Relaxed structures from a DFT study of Bi on Ta's site at the 1/2⟨111⟩ screw dislocation in Ta (Im-3m)

They can include metastable forms and reference structures, such as a clean host or a free molecule. Learned potentials proposed many of the starting structures, and made any amorphous part.

The defect in the dipole's cell (BiTa404), relaxed in PBEsol with the first 222 atoms held:
405
Lattice="20.1175 -20.9409 1.3583 20.1175 20.9409 -1.3583 0 0 8.5265" pbc="T T T"
Ta 20.804 17.443 -1.094
Ta 11.43 10.471 -0.601
Ta 15.443 8.143 -0.408
Ta 23.48 12.792 -0.355
Ta 19.458 5.823 -0.274
Ta 19.456 10.471 -0.34
Ta 19.46 15.12 -0.248
Ta 6.075 5.815 -0.018
Ta 15.485 -1.178 0.117
Ta 10.098 3.543 0.249
Ta 4.705 -1.177 0.336
Ta 10.095 8.146 0.263
Ta 11.452 -3.509 0.509
Ta 14.115 5.815 0.529
Ta 14.104 10.471 0.475
Ta 26.17 12.791 0.496
Ta 11.443 -8.153 0.598
Ta 18.118 8.146 0.607
Ta 22.138 10.472 0.596
Ta 18.118 12.797 0.62
Ta 8.746 1.156 0.714
Ta 4.737 3.485 0.741
Ta 22.138 15.115 0.682
Ta 18.129 3.491 0.756
Ta 7.401 -5.836 0.891
Ta 14.124 1.143 0.868
Ta 18.154 -1.172 1.024
Ta 8.749 5.826 1.104
Ta 18.168 -5.827 1.238
Ta 3.366 -3.504 1.169
Ta 7.351 -1.213 1.179
Ta 22.187 -12.796 1.279
Ta 18.167 -10.471 1.303
Ta 22.187 -8.145 1.292
Ta 14.141 -3.52 1.258
Ta 26.201 -10.47 1.424
Ta 14.135 -8.151 1.41
Ta 12.771 8.145 1.365
Ta 3.385 1.16 1.489
Ta 12.771 3.489 1.484
Ta 16.779 10.472 1.513
Ta 10.095 -5.832 1.634
Ta 10.096 -1.192 1.639
Ta 16.785 5.818 1.579
Ta 20.797 8.15 1.568
Ta 20.796 12.794 1.581
Ta 24.825 15.109 1.56
Ta 20.804 17.443 1.748
Ta 16.803 1.158 1.829
Ta 7.421 3.49 1.853
Ta 6.049 -3.521 2.023
Ta 20.845 -15.119 2.147
Ta 16.823 -3.507 2.117
Ta 12.84 -1.213 2.105
Ta 20.849 -10.471 2.239
Ta 20.847 -5.822 2.173
Ta 11.442 5.825 2.249
Ta 11.43 10.471 2.241
Ta 24.862 -12.799 2.291
Ta 16.826 -8.151 2.261
Ta 2.035 -1.172 2.281
Ta 12.789 -5.837 2.379
Ta 6.066 1.143 2.444
Ta 15.443 8.143 2.435
Ta 28.875 -10.47 2.5
Ta 19.456 10.471 2.502
Ta 23.48 12.792 2.488
Ta 11.444 1.152 2.59
Ta 15.453 3.483 2.594
Ta 19.458 5.823 2.568
Ta 19.46 15.12 2.594
Ta 8.746 -8.153 2.663
Ta 8.739 -3.509 2.764
Ta 6.075 5.815 2.825
Ta 19.502 -3.498 3.03
Ta 15.485 -1.178 2.959
Ta 23.519 -15.124 3.134
Ta 10.098 3.543 3.091
Ta 10.095 8.146 3.105
Ta 19.509 -12.793 3.16
Ta 23.526 -10.471 3.228
Ta 19.508 -8.149 3.173
Ta 15.482 -5.833 3.197
Ta 4.705 -1.177 3.178
Ta 14.104 10.471 3.317
Ta 26.17 12.791 3.339
Ta 27.534 -12.796 3.361
Ta 11.443 -8.153 3.44
Ta 11.452 -3.509 3.352
Ta 14.115 5.815 3.371
Ta 18.118 8.146 3.449
Ta 22.138 10.472 3.438
Ta 18.118 12.796 3.462
Ta 22.138 15.115 3.524
Ta 8.746 1.156 3.556
Ta 4.737 3.485 3.583
Ta 18.129 3.491 3.598
Ta 7.401 -5.836 3.733
Ta 14.124 1.143 3.71
Ta 22.175 -17.45 3.944
Ta 18.154 -1.172 3.866
Ta 8.749 5.826 3.946
Ta 3.366 -3.504 4.011
Ta 7.351 -1.213 4.021
Ta 22.187 -12.796 4.121
Ta 18.167 -10.471 4.145
Ta 22.187 -8.145 4.134
Ta 18.168 -5.827 4.08
Ta 14.141 -3.52 4.1
Ta 12.771 8.145 4.207
Ta 26.201 -10.47 4.266
Ta 14.135 -8.151 4.252
Ta 3.385 1.16 4.331
Ta 12.771 3.489 4.326
Ta 16.785 5.818 4.422
Ta 20.797 8.15 4.41
Ta 16.779 10.472 4.355
Ta 20.796 12.794 4.423
Ta 24.825 15.109 4.402
Ta 10.095 -5.832 4.476
Ta 10.096 -1.192 4.481
Ta 20.804 17.443 4.59
Ta 16.803 1.158 4.671
Ta 7.421 3.49 4.695
Ta 6.049 -3.521 4.865
Ta 12.84 -1.213 4.947
Ta 20.845 -15.119 4.989
Ta 20.846 -5.822 5.015
Ta 16.823 -3.507 4.959
Ta 24.862 -12.799 5.134
Ta 20.849 -10.471 5.081
Ta 16.826 -8.151 5.103
Ta 2.035 -1.172 5.123
Ta 11.441 5.825 5.091
Ta 11.43 10.471 5.083
Ta 12.789 -5.837 5.221
Ta 28.875 -10.47 5.342
Ta 6.066 1.143 5.286
Ta 15.443 8.143 5.277
Ta 19.456 10.471 5.344
Ta 23.48 12.792 5.33
Ta 11.444 1.152 5.432
Ta 15.453 3.483 5.436
Ta 19.458 5.823 5.41
Ta 19.46 15.12 5.436
Ta 8.746 -8.153 5.505
Ta 8.739 -3.509 5.606
Ta 6.075 5.815 5.667
Ta 15.485 -1.178 5.801
Ta 19.502 -3.498 5.872
Ta 10.098 3.543 5.934
Ta 10.094 8.146 5.947
Ta 23.519 -15.124 5.976
Ta 19.509 -12.793 6.002
Ta 19.508 -8.149 6.015
Ta 15.482 -5.833 6.039
Ta 4.705 -1.177 6.02
Ta 23.526 -10.471 6.07
Ta 27.534 -12.796 6.204
Ta 11.452 -3.509 6.194
Ta 14.115 5.815 6.213
Ta 14.104 10.471 6.159
Ta 26.17 12.791 6.181
Ta 11.443 -8.153 6.282
Ta 18.118 8.146 6.291
Ta 22.138 10.472 6.28
Ta 18.118 12.796 6.304
Ta 8.746 1.156 6.398
Ta 4.736 3.485 6.425
Ta 18.129 3.491 6.441
Ta 22.138 15.115 6.365
Ta 7.401 -5.836 6.575
Ta 14.124 1.143 6.553
Ta 18.154 -1.172 6.708
Ta 22.175 -17.45 6.786
Ta 8.749 5.826 6.788
Ta 18.168 -5.827 6.922
Ta 3.366 -3.504 6.854
Ta 14.141 -3.52 6.942
Ta 7.351 -1.213 6.863
Ta 22.187 -12.796 6.963
Ta 18.167 -10.471 6.987
Ta 22.187 -8.145 6.976
Ta 12.771 8.145 7.049
Ta 26.201 -10.47 7.108
Ta 14.135 -8.151 7.094
Ta 3.385 1.16 7.173
Ta 12.771 3.489 7.168
Ta 16.779 10.472 7.197
Ta 24.825 15.109 7.244
Ta 10.095 -5.832 7.318
Ta 10.096 -1.192 7.323
Ta 16.785 5.818 7.263
Ta 20.797 8.15 7.252
Ta 20.796 12.794 7.264
Ta 16.803 1.158 7.513
Ta 7.421 3.49 7.536
Ta 6.049 -3.521 7.707
Ta 20.845 -15.119 7.831
Ta 16.823 -3.507 7.802
Ta 12.839 -1.213 7.789
Ta 20.849 -10.471 7.924
Ta 16.826 -8.151 7.946
Ta 20.847 -5.822 7.858
Ta 11.442 5.825 7.933
Ta 24.862 -12.799 7.976
Ta 2.035 -1.172 7.965
Ta 12.789 -5.837 8.063
Ta 6.066 1.143 8.128
Ta 28.875 -10.47 8.185
Ta 8.746 -8.153 8.347
Ta 11.444 1.152 8.274
Ta 15.453 3.483 8.277
Ta 8.739 -3.509 8.448
Ta 19.502 -3.498 8.715
Ta 23.519 -15.124 8.819
Ta 19.508 -12.793 8.845
Ta 23.526 -10.471 8.913
Ta 19.508 -8.149 8.858
Ta 15.482 -5.833 8.882
Ta 27.534 -12.796 9.046
Ta 22.175 -17.45 9.629
Ta 27.517 10.478 -0.518
Ta 15.443 12.795 -0.405
Ta 23.473 8.158 -0.349
Ta 23.459 3.516 -0.183
Ta 34.281 3.509 -0.158
Ta 19.472 1.162 -0.06
Ta 19.483 19.774 -0.028
Ta 23.492 -1.164 0.096
Ta 30.194 5.836 0.342
Ta 27.541 -3.468 0.415
Ta 36.927 -1.164 0.353
Ta 27.535 -8.141 0.531
Ta 26.163 8.167 0.516
Ta 32.971 1.202 0.56
Bi 30.062 1.273 0.691
Ta 26.116 3.54 0.707
Ta 22.128 5.833 0.677
Ta 31.553 -5.827 0.772
Ta 18.134 17.449 0.772
Ta 31.57 -1.218 0.935
Ta 22.142 1.17 0.903
Ta 32.894 5.818 1.022
Ta 35.579 -3.49 1.101
Ta 26.177 -1.138 1.085
Ta 18.166 -15.113 1.208
Ta 22.176 -3.491 1.152
Ta 28.862 8.171 1.338
Ta 14.129 -12.794 1.41
Ta 26.198 -5.806 1.366
Ta 12.769 12.792 1.368
Ta 35.627 1.179 1.501
Ta 24.822 10.477 1.491
Ta 10.094 -10.466 1.643
Ta 30.21 -8.144 1.627
Ta 30.227 -3.516 1.619
Ta 28.743 3.65 1.566
Ta 24.801 5.848 1.581
Ta 16.789 15.121 1.59
Ta 20.796 3.499 1.723
Ta 24.813 1.183 1.833
Ta 20.831 -19.777 1.897
Ta 34.233 -5.822 1.89
Ta 20.826 -1.168 1.975
Ta 16.829 -17.433 2.06
Ta 31.554 3.512 2.085
Ta 31.557 8.149 2.103
Ta 24.856 -3.479 2.162
Ta 34.236 -1.152 2.152
Ta 16.823 -12.79 2.252
Ta 24.864 -8.14 2.307
Ta 28.882 -1.163 2.252
Ta 27.517 10.479 2.324
Ta 12.788 -10.471 2.436
Ta 38.279 1.17 2.425
Ta 27.478 5.898 2.447
Ta 15.444 12.795 2.437
Ta 28.87 -5.815 2.475
Ta 23.473 8.159 2.495
Ta 27.454 1.215 2.744
Ta 23.467 3.511 2.659
Ta 34.275 3.535 2.686
Ta 32.907 -3.508 2.805
Ta 19.476 1.161 2.784
Ta 19.484 19.775 2.813
Ta 23.504 -1.158 2.936
Ta 19.506 -17.441 2.981
Ta 15.48 -15.106 3.171
Ta 23.524 -5.816 3.165
Ta 36.926 -1.166 3.193
Ta 30.21 5.833 3.178
Ta 15.48 -10.472 3.265
Ta 27.533 -3.49 3.265
Ta 27.536 -8.143 3.372
Ta 33.018 1.203 3.426
Ta 26.165 8.167 3.368
Ta 22.132 5.831 3.521
Ta 31.554 -5.828 3.613
Ta 30.183 1.224 3.561
Ta 26.15 3.526 3.554
Ta 18.135 17.448 3.614
Ta 22.151 1.169 3.738
Ta 31.583 -1.214 3.782
Ta 35.584 -3.495 3.94
Ta 26.194 -1.144 3.924
Ta 32.917 5.836 3.863
Ta 22.181 -3.491 3.995
Ta 18.168 -15.113 4.05
Ta 14.134 -12.789 4.249
Ta 26.197 -5.814 4.21
Ta 28.871 8.16 4.182
Ta 12.768 12.791 4.211
Ta 35.63 1.176 4.347
Ta 24.822 10.477 4.333
Ta 28.838 3.527 4.37
Ta 24.815 5.837 4.428
Ta 16.79 15.121 4.434
Ta 10.097 -10.467 4.486
Ta 30.211 -8.148 4.469
Ta 30.214 -3.527 4.458
Ta 20.8 3.497 4.565
Ta 20.831 -19.777 4.739
Ta 34.234 -5.826 4.731
Ta 24.817 1.174 4.676
Ta 20.829 -1.168 4.815
Ta 16.832 -17.433 4.902
Ta 31.577 3.49 4.904
Ta 31.56 8.15 4.945
Ta 24.859 -3.485 5.006
Ta 34.26 -1.167 4.999
Ta 16.825 -12.789 5.094
Ta 24.862 -8.143 5.15
Ta 28.895 -1.156 5.056
Ta 27.518 10.475 5.168
Ta 12.791 -10.47 5.279
Ta 28.87 -5.824 5.317
Ta 38.281 1.169 5.267
Ta 27.508 5.851 5.272
Ta 23.477 8.156 5.336
Ta 15.444 12.795 5.28
Ta 23.477 3.508 5.497
Ta 34.284 3.526 5.528
Ta 32.913 -3.522 5.65
Ta 19.473 1.161 5.625
Ta 27.493 1.195 5.577
Ta 19.483 19.775 5.656
Ta 19.506 -17.44 5.823
Ta 23.506 -1.167 5.779
Ta 15.486 -15.105 6.016
Ta 23.523 -5.818 6.008
Ta 36.932 -1.166 6.04
Ta 30.208 5.823 6.029
Ta 15.481 -10.471 6.107
Ta 27.535 -3.496 6.1
Ta 27.535 -8.144 6.215
Ta 32.984 1.183 6.237
Ta 26.168 8.159 6.207
Ta 30.169 1.18 6.344
Ta 26.147 3.516 6.388
Ta 22.132 5.831 6.361
Ta 31.553 -5.831 6.456
Ta 18.134 17.447 6.456
Ta 31.596 -1.268 6.591
Ta 22.143 1.168 6.578
Ta 32.912 5.837 6.697
Ta 22.179 -3.493 6.836
Ta 35.581 -3.49 6.788
Ta 26.188 -1.151 6.776
Ta 18.17 -15.112 6.892
Ta 28.863 8.157 7.024
Ta 14.135 -12.789 7.092
Ta 26.196 -5.814 7.053
Ta 12.769 12.791 7.053
Ta 35.616 1.174 7.194
Ta 28.805 3.546 7.202
Ta 24.825 10.474 7.174
Ta 10.095 -10.47 7.327
Ta 30.211 -8.147 7.312
Ta 30.199 -3.526 7.301
Ta 24.809 5.843 7.266
Ta 16.79 15.121 7.275
Ta 20.795 3.499 7.406
Ta 24.76 1.177 7.5
Ta 20.831 -19.777 7.582
Ta 34.234 -5.826 7.574
Ta 16.831 -17.436 7.744
Ta 20.825 -1.169 7.659
Ta 31.58 3.504 7.705
Ta 24.858 -3.481 7.848
Ta 34.237 -1.152 7.848
Ta 31.555 8.15 7.79
Ta 16.825 -12.79 7.937
Ta 28.865 -1.148 7.873
Ta 24.863 -8.141 7.992
Ta 12.79 -10.471 8.122
Ta 38.275 1.169 8.108
Ta 27.5 5.849 8.114
Ta 28.869 -5.818 8.162
Ta 27.338 1.215 8.382
Ta 32.909 -3.519 8.498
Ta 19.505 -17.441 8.666
Ta 15.479 -15.109 8.858
Ta 23.523 -5.815 8.85
Ta 15.479 -10.473 8.95

The defect in the dipole's cell (BiTa404), relaxed in PBEsol with the first 222 atoms held:
405
Lattice="20.1175 -20.9409 1.3583 20.1175 20.9409 -1.3583 0 0 8.5265" pbc="T T T"
Ta 20.804 17.443 -1.094
Ta 27.516 10.471 -0.531
Ta 15.443 8.143 -0.408
Ta 23.48 12.792 -0.355
Ta 19.458 5.823 -0.274
Ta 19.456 10.471 -0.34
Ta 19.46 15.12 -0.248
Ta 6.075 5.815 -0.018
Ta 15.485 -1.178 0.117
Ta 10.098 3.543 0.249
Ta 4.705 -1.177 0.336
Ta 10.095 8.146 0.263
Ta 11.452 -3.509 0.509
Ta 14.115 5.815 0.529
Ta 26.17 12.791 0.496
Ta 11.443 -8.153 0.598
Ta 18.118 8.146 0.607
Ta 22.138 10.472 0.596
Ta 18.118 12.797 0.62
Ta 8.746 1.156 0.714
Ta 4.737 3.485 0.741
Ta 22.138 15.115 0.682
Ta 18.129 3.491 0.756
Ta 7.401 -5.836 0.891
Ta 14.124 1.143 0.868
Ta 8.749 5.826 1.104
Ta 18.167 -15.114 1.217
Ta 18.168 -5.827 1.238
Ta 3.366 -3.504 1.169
Ta 7.351 -1.213 1.179
Ta 22.187 -12.796 1.279
Ta 18.167 -10.471 1.303
Ta 14.141 -3.52 1.258
Ta 14.135 -8.151 1.41
Ta 12.771 8.145 1.365
Ta 3.385 1.16 1.489
Ta 12.771 3.489 1.484
Ta 16.779 10.472 1.513
Ta 24.824 10.471 1.48
Ta 10.094 -10.47 1.628
Ta 10.095 -5.832 1.634
Ta 10.096 -1.192 1.639
Ta 16.785 5.818 1.579
Ta 20.797 8.15 1.568
Ta 20.796 12.794 1.581
Ta 24.825 15.109 1.56
Ta 20.804 17.443 1.748
Ta 16.803 1.158 1.829
Ta 20.829 -19.777 1.908
Ta 7.421 3.49 1.853
Ta 6.049 -3.521 2.023
Ta 20.845 -15.119 2.147
Ta 16.823 -3.507 2.117
Ta 12.84 -1.213 2.105
Ta 20.849 -10.471 2.239
Ta 11.442 5.825 2.249
Ta 16.825 -12.791 2.253
Ta 24.862 -12.799 2.291
Ta 16.826 -8.151 2.261
Ta 2.035 -1.172 2.281
Ta 27.516 10.471 2.311
Ta 12.789 -10.47 2.43
Ta 12.789 -5.837 2.379
Ta 6.066 1.143 2.444
Ta 15.443 8.143 2.435
Ta 19.456 10.471 2.502
Ta 23.48 12.792 2.488
Ta 11.444 1.152 2.59
Ta 15.453 3.483 2.594
Ta 19.458 5.823 2.568
Ta 19.46 15.12 2.594
Ta 8.746 -8.153 2.663
Ta 8.739 -3.509 2.764
Ta 6.075 5.815 2.825
Ta 19.501 -17.442 2.993
Ta 15.485 -1.178 2.959
Ta 23.519 -15.124 3.134
Ta 10.098 3.543 3.091
Ta 10.095 8.146 3.105
Ta 19.509 -12.793 3.16
Ta 19.508 -8.149 3.173
Ta 15.482 -5.833 3.197
Ta 4.705 -1.177 3.178
Ta 15.481 -10.47 3.261
Ta 26.17 12.791 3.339
Ta 27.534 -12.796 3.361
Ta 11.443 -8.153 3.44
Ta 11.452 -3.509 3.352
Ta 14.115 5.815 3.371
Ta 18.118 8.146 3.449
Ta 22.138 10.472 3.438
Ta 18.118 12.796 3.462
Ta 22.138 15.115 3.524
Ta 8.746 1.156 3.556
Ta 4.737 3.485 3.583
Ta 18.129 3.491 3.598
Ta 7.401 -5.836 3.733
Ta 14.124 1.143 3.71
Ta 22.175 -17.45 3.944
Ta 8.749 5.826 3.946
Ta 3.366 -3.504 4.011
Ta 7.351 -1.213 4.021
Ta 18.167 -15.114 4.059
Ta 22.187 -12.796 4.121
Ta 18.167 -10.471 4.145
Ta 18.168 -5.827 4.08
Ta 14.141 -3.52 4.1
Ta 12.771 8.145 4.207
Ta 14.135 -8.151 4.252
Ta 3.385 1.16 4.331
Ta 12.771 3.489 4.326
Ta 24.824 10.471 4.322
Ta 16.785 5.818 4.422
Ta 20.797 8.15 4.41
Ta 16.779 10.472 4.355
Ta 20.796 12.794 4.423
Ta 24.825 15.109 4.402
Ta 10.094 -10.47 4.47
Ta 10.095 -5.832 4.476
Ta 10.096 -1.192 4.481
Ta 20.804 17.443 4.59
Ta 16.803 1.158 4.671
Ta 7.421 3.49 4.695
Ta 20.829 -19.777 4.751
Ta 6.049 -3.521 4.865
Ta 12.84 -1.213 4.947
Ta 20.845 -15.119 4.989
Ta 16.823 -3.507 4.959
Ta 16.824 -12.791 5.095
Ta 24.862 -12.799 5.134
Ta 20.849 -10.471 5.081
Ta 16.826 -8.151 5.103
Ta 2.035 -1.172 5.123
Ta 11.441 5.825 5.091
Ta 12.789 -5.837 5.221
Ta 27.516 10.471 5.153
Ta 12.789 -10.47 5.272
Ta 6.066 1.143 5.286
Ta 15.443 8.143 5.277
Ta 19.456 10.471 5.344
Ta 23.48 12.792 5.33
Ta 11.444 1.152 5.432
Ta 15.453 3.483 5.436
Ta 19.458 5.823 5.41
Ta 19.46 15.12 5.436
Ta 8.746 -8.153 5.505
Ta 8.739 -3.509 5.606
Ta 6.075 5.815 5.667
Ta 19.501 -17.442 5.835
Ta 15.485 -1.178 5.801
Ta 10.098 3.543 5.934
Ta 10.094 8.146 5.947
Ta 23.519 -15.124 5.976
Ta 19.509 -12.793 6.002
Ta 19.508 -8.149 6.015
Ta 15.482 -5.833 6.039
Ta 4.705 -1.177 6.02
Ta 15.481 -10.47 6.103
Ta 27.534 -12.796 6.204
Ta 11.452 -3.509 6.194
Ta 14.115 5.815 6.213
Ta 26.17 12.791 6.181
Ta 11.443 -8.153 6.282
Ta 18.118 8.146 6.291
Ta 22.138 10.472 6.28
Ta 18.118 12.796 6.304
Ta 8.746 1.156 6.398
Ta 4.736 3.485 6.425
Ta 18.129 3.491 6.441
Ta 22.138 15.115 6.365
Ta 7.401 -5.836 6.575
Ta 14.124 1.143 6.553
Ta 22.175 -17.45 6.786
Ta 8.749 5.826 6.788
Ta 18.167 -15.114 6.901
Ta 18.168 -5.827 6.922
Ta 3.366 -3.504 6.854
Ta 14.141 -3.52 6.942
Ta 7.351 -1.213 6.863
Ta 22.187 -12.796 6.963
Ta 18.167 -10.471 6.987
Ta 12.771 8.145 7.049
Ta 14.135 -8.151 7.094
Ta 3.385 1.16 7.173
Ta 12.771 3.489 7.168
Ta 16.779 10.472 7.197
Ta 24.824 10.471 7.163
Ta 24.825 15.109 7.244
Ta 10.094 -10.47 7.313
Ta 10.095 -5.832 7.318
Ta 10.096 -1.192 7.323
Ta 16.785 5.818 7.263
Ta 20.797 8.15 7.252
Ta 20.796 12.794 7.264
Ta 16.803 1.158 7.513
Ta 7.421 3.49 7.536
Ta 20.829 -19.777 7.593
Ta 6.049 -3.521 7.707
Ta 20.845 -15.119 7.831
Ta 16.823 -3.507 7.802
Ta 12.839 -1.213 7.789
Ta 16.824 -12.791 7.938
Ta 20.849 -10.471 7.924
Ta 16.826 -8.151 7.946
Ta 11.442 5.825 7.933
Ta 24.862 -12.799 7.976
Ta 2.035 -1.172 7.965
Ta 12.789 -10.47 8.114
Ta 12.789 -5.837 8.063
Ta 6.066 1.143 8.128
Ta 8.746 -8.153 8.347
Ta 11.444 1.152 8.274
Ta 15.453 3.483 8.277
Ta 8.739 -3.509 8.448
Ta 19.501 -17.442 8.678
Ta 23.519 -15.124 8.819
Ta 19.508 -12.793 8.845
Ta 15.481 -10.47 8.946
Ta 19.508 -8.149 8.858
Ta 15.482 -5.833 8.882
Ta 27.534 -12.796 9.046
Ta 22.175 -17.45 9.629
Ta 11.432 10.464 -0.597
Ta 23.478 8.155 -0.364
Ta 15.449 12.797 -0.391
Ta 19.473 1.164 -0.069
Ta 34.259 3.521 -0.125
Ta 19.476 19.779 -0.009
Ta 30.212 1.23 0.257
Ta 30.213 5.835 0.26
Ta 36.918 -1.158 0.407
Ta 27.534 -8.158 0.544
Ta 27.513 -3.589 0.492
Ta 26.17 8.157 0.486
Ta 14.106 10.47 0.476
Ta 26.147 3.558 0.634
Ta 32.94 1.227 0.724
Ta 22.135 5.832 0.657
Ta 31.566 -5.843 0.803
Ta 18.132 17.453 0.797
Ta 22.147 1.173 0.864
Ta 18.154 -1.173 1.022
Ta 26.177 -1.147 1.03
Ta 32.908 5.841 1.007
Ta 22.18 -3.49 1.14
Ta 35.572 -3.488 1.158
Ta 31.589 -1.155 1.217
Ta 22.185 -8.147 1.294
Ta 28.866 8.156 1.296
Ta 14.136 -12.789 1.401
Ta 26.199 -10.476 1.429
Ta 26.178 -5.852 1.4
Ta 28.859 3.515 1.361
Ta 12.777 12.79 1.386
Ta 24.823 5.839 1.537
Ta 30.215 -8.16 1.649
Ta 35.596 1.178 1.56
Ta 16.787 15.126 1.61
Ta 30.249 -3.591 1.711
Ta 20.802 3.5 1.705
Ta 24.821 1.181 1.761
Ta 34.238 -5.821 1.923
Ta 20.828 -1.165 1.956
Ta 31.573 3.523 1.973
Ta 16.822 -17.436 2.087
Ta 24.861 -3.484 2.147
Ta 31.563 8.158 2.076
Ta 20.848 -5.822 2.175
Ta 28.89 -1.191 2.214
Ta 11.432 10.467 2.245
Ta 24.858 -8.148 2.317
Ta 34.248 -1.146 2.303
Ta 27.524 5.843 2.351
Ta 28.876 -10.476 2.507
Ta 28.864 -5.845 2.519
Ta 38.271 1.174 2.459
Ta 23.478 8.154 2.477
Ta 15.448 12.797 2.452
Ta 27.472 1.212 2.596
Ta 23.478 3.509 2.613
Ta 34.259 3.521 2.718
Ta 19.474 1.164 2.773
Ta 19.479 19.778 2.833
Ta 32.9 -3.496 2.905
Ta 23.494 -1.156 2.899
Ta 19.502 -3.499 3.028
Ta 30.208 1.193 3.086
Ta 30.214 5.841 3.1
Ta 15.484 -15.107 3.18
Ta 23.525 -10.473 3.231
Ta 23.52 -5.813 3.17
Ta 27.541 -3.499 3.291
Ta 36.923 -1.157 3.25
Ta 26.17 8.158 3.327
Ta 14.107 10.468 3.318
Ta 27.537 -8.15 3.39
Ta 26.162 3.535 3.464
Ta 22.134 5.831 3.498
Ta 32.952 1.212 3.561
Ta 18.135 17.452 3.64
Ta 31.566 -5.834 3.653
Ta 22.147 1.177 3.706
Ta 26.173 -1.127 3.848
Ta 32.907 5.839 3.85
Ta 18.152 -1.173 3.864
Ta 22.179 -3.492 3.982
Ta 35.577 -3.484 4.004
Ta 31.555 -1.157 4.026
Ta 22.187 -8.145 4.138
Ta 28.864 8.156 4.138
Ta 14.137 -12.788 4.243
Ta 26.19 -5.821 4.23
Ta 28.856 3.529 4.207
Ta 12.776 12.792 4.225
Ta 26.199 -10.473 4.272
Ta 35.602 1.18 4.402
Ta 24.821 5.842 4.376
Ta 30.212 -8.149 4.489
Ta 30.209 -3.532 4.53
Ta 20.798 3.502 4.546
Ta 16.789 15.126 4.452
Ta 24.802 1.19 4.598
Ta 34.238 -5.811 4.766
Ta 20.823 -1.163 4.799
Ta 31.568 3.521 4.809
Ta 16.824 -17.435 4.929
Ta 31.562 8.156 4.919
Ta 20.847 -5.821 5.016
Ta 24.856 -3.473 4.997
Ta 28.843 -1.106 4.965
Ta 34.255 -1.143 5.137
Ta 11.433 10.466 5.086
Ta 24.861 -8.142 5.159
Ta 27.515 5.849 5.194
Ta 28.875 -10.473 5.348
Ta 38.273 1.174 5.301
Ta 23.48 8.152 5.319
Ta 15.448 12.796 5.294
Ta 28.868 -5.826 5.356
Ta 27.445 1.28 5.411
Ta 23.472 3.519 5.453
Ta 19.471 1.166 5.616
Ta 34.256 3.518 5.56
Ta 23.465 -1.149 5.73
Ta 19.477 19.778 5.676
Ta 32.894 -3.487 5.753
Ta 19.5 -3.499 5.872
Ta 30.231 1.226 5.893
Ta 30.209 5.839 5.946
Ta 15.483 -15.108 6.023
Ta 23.521 -5.814 6.011
Ta 23.526 -10.47 6.073
Ta 27.528 -3.495 6.111
Ta 36.926 -1.157 6.093
Ta 27.533 -8.149 6.232
Ta 26.171 8.158 6.169
Ta 14.107 10.467 6.159
Ta 26.155 3.538 6.315
Ta 22.133 5.832 6.341
Ta 32.961 1.195 6.397
Ta 31.581 -5.863 6.481
Ta 18.132 17.45 6.482
Ta 26.099 -1.108 6.648
Ta 22.141 1.18 6.551
Ta 18.153 -1.172 6.707
Ta 32.905 5.836 6.693
Ta 22.174 -3.493 6.827
Ta 35.572 -3.482 6.845
Ta 31.589 -1.175 6.851
Ta 22.185 -8.145 6.979
Ta 28.865 8.16 6.981
Ta 14.136 -12.79 7.085
Ta 26.199 -10.473 7.113
Ta 26.195 -5.812 7.072
Ta 28.848 3.517 7.056
Ta 12.778 12.788 7.075
Ta 35.601 1.181 7.246
Ta 24.82 5.843 7.214
Ta 30.212 -8.159 7.332
Ta 16.792 15.123 7.294
Ta 30.251 -3.62 7.359
Ta 24.805 1.204 7.445
Ta 20.798 3.502 7.39
Ta 34.245 -5.821 7.608
Ta 20.827 -1.165 7.647
Ta 31.564 3.512 7.66
Ta 16.822 -17.435 7.771
Ta 24.854 -3.483 7.835
Ta 31.56 8.156 7.76
Ta 20.845 -5.823 7.859
Bi 28.812 -1.199 7.856
Ta 24.859 -8.144 7.995
Ta 34.236 -1.145 7.978
Ta 27.518 5.853 8.036
Ta 38.271 1.173 8.143
Ta 28.875 -10.476 8.19
Ta 28.878 -5.855 8.199
Ta 27.428 1.276 8.285
Ta 23.472 3.514 8.297
Ta 32.888 -3.5 8.584
Ta 23.509 -1.156 8.584
Ta 19.501 -3.5 8.713
Ta 15.482 -15.108 8.865
Ta 23.525 -10.472 8.915
Ta 23.515 -5.819 8.851
